Relaxed point defects in GeSn3O8 (Cmmm)

Each is one defect in a periodic cell, named by the atoms that it adds and removes. Nearby atoms may have rearranged, and its site needn't be the most stable one. Unless it was free, the lattice is the bulk crystal's, which may come from another functional.

One O vacancy (Ge8O63Sn24, charge +1, atomic moments summing to 0.7 μB), loosely relaxed in r2SCAN:
95
Lattice="6.5924 -6.6211 -6.2445 6.5924 6.6211 -6.2445 6.5924 -6.6211 6.2445" pbc="T T T"
O 13.183 -1.15 -11.047
O 11.914 -3.254 -9.37
O 14.453 -3.254 -9.37
O 11.163 0.059 -9.378
Sn 13.184 -3.302 -7.763
Sn 9.881 0.004 -7.76
O 9.893 -4.554 -7.707
O 16.473 -4.554 -7.707
O 9.859 -2.066 -7.694
O 13.183 -1.237 -7.707
O 9.867 2.069 -7.698
O 7.956 3.351 -6.25
O 8.474 -6.576 -6.237
O 17.894 -6.575 -6.237
O 7.947 -3.408 -6.213
Ge 9.9 -3.32 -6.239
O 11.809 -3.3 -6.247
O 14.557 -3.3 -6.247
Ge 16.467 -3.32 -6.238
O 8.501 0.005 -6.241
O 11.257 -0.007 -6.244
Ge 13.184 -0.002 -6.237
O 13.183 -7.882 -4.793
O 13.183 -5.397 -4.78
O 9.913 -4.563 -4.785
O 16.453 -4.563 -4.785
O 9.849 -2.069 -4.784
O 13.183 -1.259 -4.803
O 6.59 -1.203 -4.769
O 6.591 1.272 -4.787
O 9.873 2.072 -4.784
Sn 9.898 -6.62 -4.726
Sn 16.469 -6.62 -4.725
Sn 13.183 -3.332 -4.728
Sn 6.591 -3.203 -4.703
Sn 9.881 0.003 -4.726
Sn 6.591 3.328 -4.727
Sn 13.183 -0.008 -3.176
Sn 9.89 -9.926 -3.122
Sn 16.477 -9.926 -3.122
Sn 13.183 -6.665 -3.123
Sn 6.591 -6.605 -3.076
O 8.611 -6.563 -3.134
O 11.161 -6.645 -3.118
O 15.206 -6.647 -3.118
O 5.317 -3.373 -3.125
O 7.864 -3.374 -3.126
Sn 9.894 -3.316 -3.122
O 11.912 -3.33 -3.132
O 14.454 -3.329 -3.132
Sn 16.471 -3.316 -3.122
O 4.572 0.016 -3.124
O 8.61 0.015 -3.124
O 11.16 -0.009 -3.13
Sn 6.591 0.052 -3.11
Sn 13.183 -9.966 -1.517
Sn 9.893 -6.617 -1.516
O 13.184 -5.404 -1.47
O 9.906 -4.552 -1.454
Sn 13.183 -3.37 -1.536
Sn 6.591 -3.31 -1.512
O 3.294 -2.056 -1.465
O 9.888 -2.056 -1.465
O 13.183 -1.309 -1.546
O 6.591 -1.241 -1.479
Sn 3.293 0.007 -1.527
Sn 9.889 0.007 -1.527
O 9.916 -8.688 -1.45
O 13.183 -7.897 -1.437
O 6.591 -5.368 -1.424
O 6.591 1.262 -1.449
Ge 13.184 -0.144 -0.149
O 11.828 -10.031 0.031
O 8.517 -6.629 0
O 11.273 -6.615 0.003
Ge 13.183 -6.606 -0.004
Ge 3.294 -3.306 0
O 5.212 -3.306 0.002
O 7.97 -3.306 0.002
Ge 9.887 -3.306 0.001
O 11.818 -3.27 -0.006
O 4.666 -0.005 -0.007
Ge 6.591 -0.009 0.001
O 8.516 -0.006 -0.007
O 6.591 -5.376 1.447
O 9.926 -8.69 1.46
Sn 9.894 -6.618 1.518
O 9.901 -4.549 1.461
Sn 6.591 -3.316 1.52
O 3.285 -2.056 1.459
O 9.896 -2.056 1.459
O 8.614 -6.63 3.114
O 5.32 -3.326 3.125
O 7.861 -3.326 3.125
O 6.591 -5.419 4.752

One Ge vacancy (Ge7O64Sn24, charge -4), loosely relaxed in r2SCAN:
95
Lattice="6.5924 -6.6211 -6.2445 6.5924 6.6211 -6.2445 6.5924 -6.6211 6.2445" pbc="T T T"
O 13.188 -1.391 -10.791
O 11.138 0.001 -9.341
Sn 13.185 -3.305 -7.768
Sn 9.886 0.001 -7.771
O 9.872 -4.532 -7.709
O 16.5 -4.532 -7.71
O 9.913 -2.053 -7.704
O 13.185 -1.247 -7.693
O 9.914 2.055 -7.704
O 11.311 -6.62 -6.244
O 17.768 -6.618 -6.243
Ge 9.87 -3.312 -6.245
O 11.806 -3.32 -6.245
O 14.565 -3.319 -6.246
O 7.973 -3.229 -6.246
Ge 6.593 0.001 -6.245
O 8.515 0.001 -6.246
O 11.256 0.001 -6.245
O 7.974 3.229 -6.245
Ge 9.87 3.314 -6.245
O 13.187 -7.871 -4.788
O 13.187 -5.369 -4.787
O 9.87 -4.532 -4.781
O 16.498 -4.532 -4.781
O 9.913 -2.054 -4.787
O 6.593 -1.233 -4.784
O 13.186 -1.247 -4.797
O 6.594 1.235 -4.784
O 9.914 2.055 -4.786
Sn 9.847 -6.62 -4.747
Sn 16.521 -6.62 -4.747
Sn 6.593 -3.312 -4.713
Sn 13.186 -3.305 -4.723
Sn 9.886 0.001 -4.719
Sn 6.594 3.314 -4.712
O 6.594 -5.228 -4.546
O 11.894 -9.779 -3.155
O 14.476 -9.784 -3.153
Sn 6.593 -6.621 -3.191
O 11.894 -3.459 -3.155
O 14.476 -3.457 -3.154
O 11.138 -0.002 -3.151
O 8.641 -6.621 -3.095
O 11.162 -6.62 -3.141
Sn 13.185 -6.621 -3.139
O 15.209 -6.621 -3.14
Sn 3.297 -3.31 -3.123
Sn 9.889 -3.309 -3.123
O 5.302 -3.162 -3.092
O 7.884 -3.16 -3.091
O 4.57 0.001 -3.106
Sn 6.594 0.001 -3.107
O 8.617 0.001 -3.105
O 5.302 3.163 -3.092
O 7.884 3.162 -3.091
Sn 3.297 3.311 -3.123
O 13.185 -1.391 -1.699
Sn 13.184 -9.933 -1.533
O 9.865 -8.674 -1.459
O 13.186 -7.854 -1.462
Sn 9.893 -6.62 -1.527
O 13.186 -5.386 -1.463
O 9.864 -4.566 -1.459
Sn 6.593 -3.315 -1.523
Sn 13.185 -3.307 -1.533
O 3.28 -2.087 -1.465
O 9.909 -2.087 -1.465
O 6.592 -1.25 -1.458
Sn 3.259 0.001 -1.499
Sn 9.932 0.001 -1.498
O 6.593 1.251 -1.459
O 6.593 -5.373 -1.449
Ge 9.908 -9.933 -0.001
O 11.804 -9.849 0
Ge 6.593 -6.62 -0.001
O 8.523 -6.62 -0.001
O 11.263 -6.62 0
O 11.805 -3.392 0
O 5.213 -3.3 -0.001
O 7.973 -3.299 -0.001
Ge 9.909 -3.307 -0.001
O 2.011 0.001 -0.003
Ge 6.594 0.001 -0.001
O 8.468 0.001 -0.002
O 6.593 -5.373 1.447
O 9.865 -8.674 1.458
Sn 9.892 -6.62 1.526
O 9.864 -4.566 1.458
Sn 6.593 -3.315 1.522
O 3.278 -2.087 1.463
O 9.908 -2.087 1.463
O 8.641 -6.62 3.095
Sn 3.297 -3.309 3.121
Sn 6.594 -6.621 3.189
O 6.585 -5.228 4.544

One Ge vacancy (Ge7O64Sn24, charge -3, atomic moments summing to 0.8 μB), loosely relaxed in r2SCAN:
95
Lattice="6.5924 -6.6211 -6.2445 6.5924 6.6211 -6.2445 6.5924 -6.6211 6.2445" pbc="T T T"
O 13.187 -1.371 -10.831
O 11.142 0.002 -9.348
Sn 13.185 -3.305 -7.767
Sn 9.889 0.001 -7.77
O 9.869 -4.54 -7.705
O 16.502 -4.539 -7.705
O 9.913 -2.056 -7.706
O 13.185 -1.246 -7.697
O 9.913 2.058 -7.706
O 17.791 -6.619 -6.244
Ge 9.874 -3.308 -6.245
O 11.806 -3.32 -6.245
O 14.565 -3.32 -6.245
O 7.973 -3.238 -6.245
Ge 6.593 0.001 -6.245
O 8.517 0.001 -6.246
O 11.258 0.001 -6.245
O 7.974 3.239 -6.245
Ge 9.874 3.31 -6.245
O 13.186 -7.869 -4.788
O 13.186 -5.371 -4.788
O 9.869 -4.54 -4.785
O 16.501 -4.54 -4.786
O 9.912 -2.056 -4.785
O 6.593 -1.235 -4.784
O 13.185 -1.246 -4.793
O 6.593 1.236 -4.784
O 9.913 2.057 -4.785
Sn 9.865 -6.621 -4.736
Sn 16.504 -6.62 -4.736
Sn 6.593 -3.308 -4.715
Sn 13.186 -3.305 -4.724
Sn 9.888 0.001 -4.721
Sn 6.593 3.31 -4.714
O 6.593 -5.249 -4.586
O 11.896 -9.803 -3.15
Sn 6.593 -6.621 -3.183
O 14.474 -9.805 -3.149
O 8.637 -6.62 -3.103
O 11.164 -6.62 -3.133
Sn 13.185 -6.621 -3.136
O 15.207 -6.621 -3.133
O 11.896 -3.435 -3.15
O 14.475 -3.435 -3.149
Sn 3.297 -3.31 -3.123
Sn 9.889 -3.309 -3.123
O 5.304 -3.184 -3.096
O 7.882 -3.184 -3.096
O 4.572 0.001 -3.113
Sn 6.593 0.001 -3.111
O 8.615 0.001 -3.113
O 11.142 -0.001 -3.143
O 5.304 3.185 -3.096
O 7.882 3.185 -3.096
Sn 3.297 3.311 -3.123
O 13.186 -1.371 -1.66
Sn 13.185 -9.93 -1.532
O 9.867 -8.677 -1.461
O 13.186 -7.856 -1.462
Sn 9.891 -6.62 -1.525
O 6.594 -5.374 -1.453
O 13.186 -5.385 -1.462
O 9.866 -4.563 -1.461
Sn 6.593 -3.314 -1.522
Sn 13.186 -3.311 -1.531
O 3.278 -2.08 -1.46
O 9.91 -2.079 -1.46
O 6.593 -1.248 -1.457
Sn 3.275 0.001 -1.51
Sn 9.913 0.002 -1.51
O 6.593 1.25 -1.457
Ge 9.904 -9.929 -0.001
O 11.805 -9.859 -0.001
Ge 6.593 -6.62 -0.001
O 8.521 -6.62 -0.001
O 11.262 -6.62 0
O 11.805 -3.382 -0.001
O 5.214 -3.3 -0.001
O 7.973 -3.299 -0.001
Ge 9.905 -3.311 -0.001
O 1.988 0 -0.001
O 4.706 0.001 0
Ge 6.593 0.001 -0.001
O 8.48 0.001 -0.001
O 9.866 -8.677 1.46
Sn 9.89 -6.62 1.524
O 6.593 -5.374 1.452
O 9.866 -4.563 1.46
Sn 6.593 -3.314 1.521
O 3.277 -2.08 1.459
O 9.91 -2.079 1.459
O 8.637 -6.621 3.102
Sn 3.297 -3.309 3.122
Sn 6.593 -6.62 3.181
O 6.589 -5.249 4.584

One Sn vacancy (Ge8O64Sn23, charge -4), loosely relaxed in r2SCAN:
95
Lattice="6.5924 -6.6211 -6.2445 6.5924 6.6211 -6.2445 6.5924 -6.6211 6.2445" pbc="T T T"
O 13.186 -1.293 -11.021
O 11.152 0.017 -9.374
Sn 13.185 -3.314 -7.79
Sn 9.902 0.005 -7.771
O 9.987 -4.582 -7.742
O 16.386 -4.582 -7.742
O 9.985 -2.042 -7.74
O 13.186 -1.231 -7.749
O 9.851 2.056 -7.69
O 8.107 -3.316 -6.265
Ge 9.877 -3.311 -6.255
O 11.834 -3.313 -6.258
O 14.538 -3.312 -6.258
O 8.545 0.02 -6.26
Ge 13.186 -0.008 -6.267
Ge 6.594 -6.592 -6.211
Ge 6.593 -0.028 -6.212
O 11.278 0.016 -6.244
O 7.974 3.307 -6.245
O 6.593 -1.208 -4.85
O 13.185 -7.864 -4.78
O 6.595 -5.418 -4.844
O 13.187 -5.382 -4.779
O 10.002 -4.569 -4.787
O 16.368 -4.569 -4.787
O 10.004 -2.053 -4.79
O 13.186 -1.241 -4.779
O 6.593 1.287 -4.773
O 9.898 2.058 -4.78
Sn 9.887 -6.604 -4.73
Sn 16.484 -6.605 -4.729
Sn 13.186 -3.312 -4.719
Sn 9.887 -0.018 -4.729
Sn 6.593 3.307 -4.721
Sn 6.593 -6.513 -3.188
Sn 6.593 -0.123 -3.187
Sn 9.915 -9.933 -3.117
O 11.932 -9.933 -3.063
O 14.439 -9.932 -3.063
Sn 16.455 -9.933 -3.117
O 8.627 -6.605 -3.13
O 11.166 -6.64 -3.124
Sn 13.186 -6.641 -3.107
O 15.205 -6.642 -3.124
Sn 3.353 -3.311 -3.14
O 5.276 -3.296 -3.069
O 7.911 -3.294 -3.069
Sn 9.834 -3.31 -3.14
O 11.902 -3.311 -3.116
O 14.469 -3.311 -3.116
O 4.559 -0.02 -3.13
O 8.627 -0.021 -3.13
O 11.166 0.016 -3.124
O 5.306 3.311 -3.134
O 7.88 3.311 -3.133
Sn 6.593 -3.312 -1.622
O 9.795 -8.662 -1.497
O 13.185 -7.855 -1.45
Sn 9.877 -6.616 -1.526
O 6.594 -5.385 -1.45
O 13.186 -5.377 -1.455
Sn 13.186 -3.311 -1.522
O 13.186 -1.246 -1.454
Sn 3.31 -0.006 -1.526
Sn 9.877 -0.007 -1.527
O 6.594 1.227 -1.506
O 9.927 -4.565 -1.446
O 3.253 -2.057 -1.443
O 9.934 -2.057 -1.443
O 6.593 -1.237 -1.445
Sn 13.185 -9.933 -1.257
Ge 9.9 -9.933 -0.011
O 11.671 -9.935 -0.02
O 8.501 -6.606 -0.001
O 11.234 -6.601 -0.014
Ge 3.315 -3.311 -0.006
O 5.227 -3.313 0.009
O 7.959 -3.312 0.009
Ge 9.872 -3.312 -0.006
O 11.805 -3.315 -0.001
O 1.952 -0.02 -0.015
O 4.685 -0.016 0.001
Ge 6.593 0.007 -0.022
O 8.502 -0.017 0
O 11.234 -0.02 -0.014
O 9.774 -8.674 1.455
Sn 9.891 -6.639 1.514
O 6.593 -5.38 1.464
O 9.879 -4.563 1.464
O 3.306 -2.06 1.464
O 9.88 -2.061 1.464
Sn 6.593 -3.311 1.554
Sn 6.593 -6.603 3.138
O 8.613 -6.604 3.121
O 6.593 -5.389 4.793

One Sn vacancy (Ge8O64Sn23, charge -3, atomic moments summing to 0.8 μB), loosely relaxed in r2SCAN:
95
Lattice="6.5924 -6.6211 -6.2445 6.5924 6.6211 -6.2445 6.5924 -6.6211 6.2445" pbc="T T T"
O 13.186 -1.277 -11.019
O 11.154 0.024 -9.378
Sn 13.185 -3.313 -7.789
Sn 9.901 0.007 -7.769
O 9.96 -4.577 -7.729
O 16.413 -4.577 -7.729
O 9.961 -2.046 -7.729
O 13.185 -1.233 -7.749
O 9.851 2.056 -7.689
O 11.834 -3.312 -6.258
O 14.537 -3.312 -6.259
O 8.538 0.014 -6.253
Ge 13.186 -0.009 -6.267
Ge 6.594 -6.61 -6.226
O 8.092 -3.315 -6.237
Ge 9.899 -3.311 -6.248
Ge 16.472 -3.311 -6.247
Ge 6.593 -0.012 -6.227
O 11.276 0.012 -6.247
O 7.972 3.308 -6.242
O 6.594 -5.393 -4.861
O 6.593 -1.231 -4.865
O 13.185 -7.865 -4.783
O 13.186 -5.381 -4.78
O 9.991 -4.569 -4.79
O 16.379 -4.569 -4.79
O 9.992 -2.053 -4.791
O 13.185 -1.242 -4.78
O 6.593 1.272 -4.773
O 9.899 2.059 -4.779
Sn 9.893 -6.61 -4.729
Sn 16.477 -6.61 -4.73
Sn 13.186 -3.311 -4.718
Sn 9.893 -0.013 -4.73
Sn 6.593 3.308 -4.722
Sn 6.593 -6.517 -3.178
Sn 6.593 -0.116 -3.178
Sn 9.915 -9.932 -3.118
O 11.933 -9.933 -3.064
O 14.438 -9.932 -3.064
Sn 16.456 -9.933 -3.118
O 8.624 -6.599 -3.133
O 11.166 -6.644 -3.12
Sn 13.186 -6.643 -3.114
O 15.206 -6.646 -3.121
Sn 3.35 -3.311 -3.136
O 5.281 -3.3 -3.084
O 7.905 -3.299 -3.084
Sn 9.836 -3.311 -3.136
O 11.903 -3.312 -3.116
O 14.469 -3.311 -3.116
O 4.562 -0.025 -3.134
O 8.625 -0.025 -3.134
O 11.165 0.022 -3.121
O 5.306 3.31 -3.133
O 7.881 3.31 -3.133
Sn 6.593 -3.312 -1.622
O 9.82 -8.668 -1.484
Sn 9.878 -6.614 -1.525
O 6.594 -5.384 -1.453
O 13.186 -5.379 -1.462
Sn 13.186 -3.311 -1.519
O 13.185 -1.243 -1.461
Sn 3.309 -0.009 -1.525
Sn 9.878 -0.009 -1.524
O 6.594 1.229 -1.506
O 13.185 -7.863 -1.448
O 9.928 -4.565 -1.444
O 3.256 -2.058 -1.443
O 9.932 -2.057 -1.443
O 6.593 -1.24 -1.449
Sn 13.186 -9.932 -1.295
O 11.687 -9.935 0.007
O 8.502 -6.609 -0.002
O 11.241 -6.607 -0.008
Ge 3.315 -3.312 -0.004
O 5.226 -3.313 0.004
O 7.96 -3.312 0.004
Ge 9.871 -3.312 -0.004
O 11.807 -3.314 0.002
O 1.945 -0.016 -0.008
O 4.683 -0.013 -0.002
Ge 6.593 0.007 -0.023
O 8.503 -0.013 -0.002
O 11.242 -0.015 -0.007
O 9.786 -8.674 1.453
Sn 9.885 -6.634 1.515
O 6.593 -5.379 1.462
O 9.879 -4.562 1.466
Sn 6.593 -3.312 1.544
O 3.307 -2.062 1.465
O 9.879 -2.062 1.466
Sn 6.593 -6.601 3.131
O 8.613 -6.6 3.124
O 6.593 -5.38 4.797

One interstitial O atom (Ge8O65Sn24, charge -2), loosely relaxed in r2SCAN:
97
Lattice="6.5924 -6.6211 -6.2445 6.5924 6.6211 -6.2445 6.5924 -6.6211 6.2445" pbc="T T T"
O 13.155 -1.251 -11.053
O 14.443 -3.039 -9.37
O 11.169 -0.013 -9.369
Sn 13.188 -0.012 -9.37
Sn 9.892 3.287 -9.37
Sn 13.211 -3.323 -7.775
O 9.894 -4.575 -7.724
O 9.907 -2.08 -7.724
O 13.155 -1.251 -7.686
Sn 9.911 -0.012 -7.744
O 9.906 2.057 -7.723
O 16.642 -4.545 -7.579
Ge 9.918 -3.355 -6.258
O 11.847 -3.391 -6.28
O 7.981 -3.32 -6.255
O 7.98 3.3 -6.256
O 11.269 -6.632 -6.231
O 14.572 -3.322 -6.237
O 8.502 -0.013 -6.239
O 11.245 -0.007 -6.206
Ge 13.162 -0.012 -6.236
O 10.064 -2.096 -4.924
O 10.049 2.076 -4.915
O 13.196 -7.878 -4.778
Sn 16.504 -6.633 -4.75
O 6.562 -5.396 -4.808
O 13.197 -5.387 -4.777
O 9.893 -4.559 -4.771
O 16.498 -4.565 -4.771
O 6.582 -1.253 -4.801
O 13.197 -1.26 -4.779
O 6.583 1.229 -4.801
Sn 9.876 -6.63 -4.719
Sn 6.616 -3.325 -4.719
Sn 13.164 -3.322 -4.725
Sn 6.618 3.299 -4.719
Sn 9.795 -0.013 -4.648
O 8.601 -6.634 -3.125
O 11.166 -6.631 -3.125
Sn 13.192 -6.632 -3.125
O 15.226 -6.633 -3.125
O 7.846 -3.616 -3.125
O 5.327 -3.297 -3.124
O 11.888 -3.302 -3.125
O 14.452 -3.326 -3.125
Sn 9.823 -3.133 -3.126
O 8.709 -1.159 -3.127
O 4.664 -0.013 -3.125
Sn 6.832 -0.013 -3.125
O 11.171 -0.006 -3.125
O 8.7 1.113 -3.125
Sn 9.83 3.122 -3.124
Sn 3.303 3.31 -3.125
O 5.33 3.277 -3.125
Sn 9.794 -0.012 -1.601
Sn 13.168 -9.942 -1.524
O 9.895 -8.702 -1.477
O 13.196 -7.877 -1.472
Sn 9.876 -6.63 -1.53
O 13.197 -5.387 -1.473
O 9.894 -4.558 -1.479
Sn 6.617 -3.326 -1.53
Sn 13.165 -3.322 -1.524
O 3.302 -2.07 -1.479
O 13.197 -1.26 -1.47
Sn 3.356 -0.013 -1.544
O 6.562 -5.397 -1.442
O 6.584 -1.254 -1.449
O 6.583 1.229 -1.448
O 10.061 -2.096 -1.328
Ge 9.916 -9.909 0.006
O 11.845 -9.879 0.029
O 8.525 -6.632 0.02
O 11.269 -6.632 -0.019
Ge 13.176 -6.632 -0.006
Ge 9.917 -3.355 0.007
O 11.846 -3.39 0.03
Ge 3.324 -3.288 -0.011
O 5.253 -3.26 -0.034
O 7.98 -3.321 0.006
O 1.933 -0.011 -0.025
Ge 6.584 -0.011 0.001
O 8.502 -0.012 -0.01
O 11.245 -0.008 -0.044
Ge 13.162 -0.011 -0.014
O 9.893 -8.691 1.474
Sn 9.948 -6.634 1.539
O 6.606 -5.383 1.465
O 9.894 -4.576 1.474
Sn 6.576 -3.321 1.52
O 3.303 -2.081 1.472
O 9.906 -2.081 1.474
Sn 6.601 -6.631 3.119
O 8.641 -6.633 3.12
O 5.3 -3.338 3.12
O 7.862 -3.319 3.12
O 6.607 -5.383 4.774

One interstitial O atom (Ge8O65Sn24, charge -1, atomic moments summing to 0.9 μB), loosely relaxed in r2SCAN:
97
Lattice="6.5924 -6.6211 -6.2445 6.5924 6.6211 -6.2445 6.5924 -6.6211 6.2445" pbc="T T T"
O 13.174 -1.255 -11.041
O 14.472 -3.177 -9.369
O 11.169 -0.011 -9.369
Sn 13.187 -0.011 -9.37
Sn 9.908 3.289 -9.37
Sn 13.209 -3.325 -7.77
Sn 9.904 -0.012 -7.753
O 9.902 -4.571 -7.716
O 9.911 -2.078 -7.715
O 13.174 -1.255 -7.698
O 9.91 2.054 -7.714
O 16.605 -4.541 -7.635
O 11.844 -3.358 -6.263
Ge 9.922 -3.343 -6.253
O 11.26 -6.632 -6.232
O 7.99 -3.319 -6.248
O 14.582 -3.324 -6.245
O 8.505 -0.012 -6.235
O 11.252 -0.011 -6.219
Ge 13.171 -0.012 -6.24
O 7.99 3.297 -6.248
O 10.014 -2.102 -4.86
O 10.014 2.08 -4.859
O 13.198 -7.878 -4.78
O 6.583 -5.39 -4.797
O 13.199 -5.388 -4.781
O 9.904 -4.571 -4.777
O 16.502 -4.567 -4.78
O 6.554 -1.254 -4.806
O 13.192 -1.26 -4.78
O 6.554 1.231 -4.807
Sn 9.881 -6.632 -4.723
Sn 16.497 -6.633 -4.741
Sn 6.616 -3.319 -4.724
Sn 13.194 -3.323 -4.728
Sn 9.825 -0.012 -4.682
Sn 6.615 3.296 -4.724
O 8.609 -6.633 -3.125
O 11.166 -6.632 -3.125
Sn 13.192 -6.632 -3.125
O 15.223 -6.633 -3.125
O 7.879 -3.468 -3.124
O 5.34 -3.314 -3.124
Sn 9.897 -3.252 -3.125
O 11.928 -3.327 -3.125
O 14.472 -3.323 -3.125
O 8.624 -1.023 -3.124
O 4.615 -0.011 -3.125
Sn 6.699 -0.012 -3.125
O 11.147 -0.011 -3.125
Sn 13.183 -0.011 -3.125
O 8.623 0.997 -3.127
Sn 9.897 3.233 -3.125
Sn 3.315 3.307 -3.125
O 5.34 3.288 -3.124
Sn 9.825 -0.012 -1.567
Sn 13.194 -9.942 -1.521
O 9.905 -8.693 -1.472
O 13.199 -7.877 -1.469
Sn 9.881 -6.632 -1.527
O 6.582 -5.39 -1.453
O 13.199 -5.388 -1.469
O 9.904 -4.571 -1.473
Sn 6.616 -3.32 -1.525
Sn 13.195 -3.323 -1.521
O 3.311 -2.075 -1.472
O 13.193 -1.259 -1.47
Sn 3.326 -0.013 -1.532
O 10.015 -2.103 -1.39
O 6.554 -1.254 -1.443
O 6.556 1.231 -1.443
Ge 9.922 -9.923 0.002
O 11.844 -9.908 0.014
O 8.517 -6.633 0.009
O 11.259 -6.633 -0.017
Ge 13.169 -6.632 -0.008
O 11.844 -3.358 0.013
Ge 3.33 -3.301 -0.008
O 5.252 -3.287 -0.019
O 7.99 -3.319 -0.001
Ge 9.922 -3.343 0.002
O 1.925 -0.012 -0.015
Ge 6.576 -0.012 0.002
O 8.505 -0.012 -0.014
O 11.252 -0.011 -0.031
Ge 13.172 -0.012 -0.01
O 9.902 -8.696 1.466
Sn 9.917 -6.634 1.526
O 6.601 -5.385 1.464
O 9.901 -4.571 1.466
Sn 6.601 -3.321 1.517
O 3.312 -2.072 1.467
O 9.911 -2.078 1.465
O 8.628 -6.634 3.12
O 5.335 -3.317 3.12
O 7.88 -3.321 3.12
O 6.601 -5.385 4.774

One interstitial Ge atom (Ge9O64Sn24, charge +4), loosely relaxed in r2SCAN:
97
Lattice="6.5924 -6.6211 -6.2445 6.5924 6.6211 -6.2445 6.5924 -6.6211 6.2445" pbc="T T T"
O 13.257 -1.256 -11.032
O 11.209 -0.106 -9.406
O 11.865 -3.202 -9.325
Sn 13.233 -3.309 -7.785
Sn 10.065 0.139 -7.81
O 9.974 -4.563 -7.734
O 16.54 -4.55 -7.722
O 13.254 -1.251 -7.694
O 9.931 2.117 -7.701
O 9.654 -2.036 -7.515
O 11.292 -6.602 -6.236
Ge 13.214 -6.608 -6.238
O 15.112 -6.56 -6.24
O 8.551 -6.528 -6.24
Ge 10.143 -3.54 -6.243
O 7.87 -3.427 -6.238
O 14.559 -3.373 -6.239
Ge 16.429 -3.319 -6.239
O 11.892 -3.236 -6.238
Ge 8.242 -1.656 -6.232
O 11.314 -0.064 -6.237
O 8.613 0.116 -6.239
O 7.931 3.217 -6.24
Ge 6.617 6.578 -6.239
O 9.653 -2.029 -4.951
O 6.828 -1.277 -4.955
O 13.247 -7.862 -4.782
O 6.551 -5.43 -4.777
O 13.172 -5.363 -4.768
O 16.536 -4.552 -4.755
O 13.256 -1.25 -4.784
O 9.931 2.119 -4.776
Sn 9.932 -6.656 -4.713
Sn 16.483 -6.626 -4.733
O 9.97 -4.559 -4.75
Sn 6.415 -3.453 -4.666
Sn 13.235 -3.308 -4.692
Sn 10.066 0.142 -4.665
O 6.51 1.249 -4.749
Sn 6.548 3.345 -4.716
O 11.864 -9.825 -3.161
O 8.639 -6.553 -3.152
O 7.817 -3.318 -3.172
O 11.864 -3.201 -3.155
O 4.618 -0.11 -3.155
O 8.664 0.01 -3.17
O 7.841 3.242 -3.153
Sn 9.845 -9.887 -3.114
O 14.411 -9.935 -3.062
Sn 6.636 -6.664 -3.114
O 11.209 -6.73 -3.079
Sn 13.234 -6.625 -3.146
O 15.256 -6.619 -3.062
O 14.432 -3.374 -3.078
Sn 9.838 -3.304 -3.089
Sn 16.435 -3.268 -3.118
O 5.268 -3.209 -3.073
O 11.212 -0.102 -3.071
Sn 6.642 -0.003 -3.086
Sn 13.009 -10.071 -1.567
Sn 9.841 -6.62 -1.542
O 6.535 -5.38 -1.477
O 13.099 -5.371 -1.487
O 9.906 -4.565 -1.465
Sn 6.589 -3.306 -1.504
Sn 13.137 -3.275 -1.516
O 9.827 -2.067 -1.453
O 6.653 -1.242 -1.452
Sn 3.344 -0.037 -1.518
Sn 9.892 -0.003 -1.5
O 6.575 1.257 -1.464
O 9.819 -8.679 -1.449
O 3.229 -2.056 -1.444
O 13.253 -1.255 -1.444
O 13.419 -7.898 -1.272
O 11.761 -9.866 0.006
O 11.179 -6.696 0.007
Ge 6.645 -6.612 0.006
O 8.514 -6.558 0.005
Ge 12.93 -6.396 0.004
O 7.96 -3.37 0.004
Ge 3.273 -3.269 0.006
O 5.206 -3.256 0.005
Ge 9.859 -3.323 0.004
O 11.78 -3.327 0.007
O 11.276 -0.055 0.007
O 9.816 -8.682 1.46
O 6.538 -5.379 1.49
O 9.901 -4.568 1.475
Sn 6.591 -3.305 1.513
O 3.224 -2.055 1.456
O 9.825 -2.069 1.462
Sn 9.838 -6.624 1.554
Sn 6.638 -6.664 3.127
Sn 9.84 -3.308 3.096
O 8.64 -6.559 3.167
O 6.55 -5.427 4.788
